Relaxed crystal structures

TiMoPd6 (P63/mmc), relaxed in r2SCAN:
{"group": "P6_3/mmc", "cell": {"a": 5.496, "c": 9.085}, "sites": [["Mo", "2a", 0, 0, 0], ["Ti", "2c", "1/3", "2/3", 0.25], ["Pd", "6g", 0.5, 0, 0], ["Pd", "6h", 0.8356, 0.6712, 0.25]]}

MoCoPd6 (P63/mmc), relaxed in r2SCAN:
{"group": "P6_3/mmc", "cell": {"a": 5.491, "c": 8.942}, "sites": [["Mo", "2a", 0, 0, 0], ["Co", "2c", "1/3", "2/3", 0.25], ["Pd", "6g", 0.5, 0, 0], ["Pd", "6h", 0.8351, 0.6702, 0.25]]}

MoCoNi6 (P63/mmc), relaxed in r2SCAN:
{"group": "P6_3/mmc", "cell": {"a": 5.003, "c": 8.256}, "sites": [["Co", "2a", 0, 0, 0], ["Mo", "2c", "1/3", "2/3", 0.25], ["Ni", "6g", 0.5, 0, 0], ["Ni", "6h", 0.8319, 0.6638, 0.25]]}

VMoPd6 (P63/mmc), relaxed in r2SCAN:
{"group": "P6_3/mmc", "cell": {"a": 5.517, "c": 9.017}, "sites": [["V", "2a", 0, 0, 0], ["Mo", "2c", "1/3", "2/3", 0.25], ["Pd", "6g", 0.5, 0, 0], ["Pd", "6h", 0.8348, 0.6696, 0.25]]}

ZrMoPd6 (P63/mmc), relaxed in r2SCAN:
{"group": "P6_3/mmc", "cell": {"a": 5.604, "c": 9.153}, "sites": [["Zr", "2a", 0, 0, 0], ["Mo", "2c", "1/3", "2/3", 0.25], ["Pd", "6g", 0.5, 0, 0], ["Pd", "6h", 0.8308, 0.6616, 0.25]]}

ThMoPd6 (P63/mmc), relaxed in r2SCAN:
{"group": "P6_3/mmc", "cell": {"a": 5.741, "c": 9.418}, "sites": [["Th", "2a", 0, 0, 0], ["Mo", "2c", "1/3", "2/3", 0.25], ["Pd", "6g", 0.5, 0, 0], ["Pd", "6h", 0.8263, 0.6526, 0.25]]}

ZrMoPd6 (P4/mmm), relaxed in r2SCAN:
{"group": "P4/mmm", "cell": {"a": 3.927, "c": 8.028}, "sites": [["Zr", "1a", 0, 0, 0], ["Mo", "1d", 0.5, 0.5, 0.5], ["Pd", "1b", 0, 0, 0.5], ["Pd", "1c", 0.5, 0.5, 0], ["Pd", "4i", 0, 0.5, 0.2576]]}

ZrMoPd6 (I41/amd), relaxed in r2SCAN:
{"group": "I4_1/amd", "origin": 1, "cell": {"a": 5.532, "c": 16.109}, "sites": [["Zr", "4a", 0, 0, 0], ["Mo", "4b", 0, 0, 0.5], ["Pd", "8e", 0, 0, 0.247], ["Pd", "16f", 0.2573, 0.25, 0.125]]}
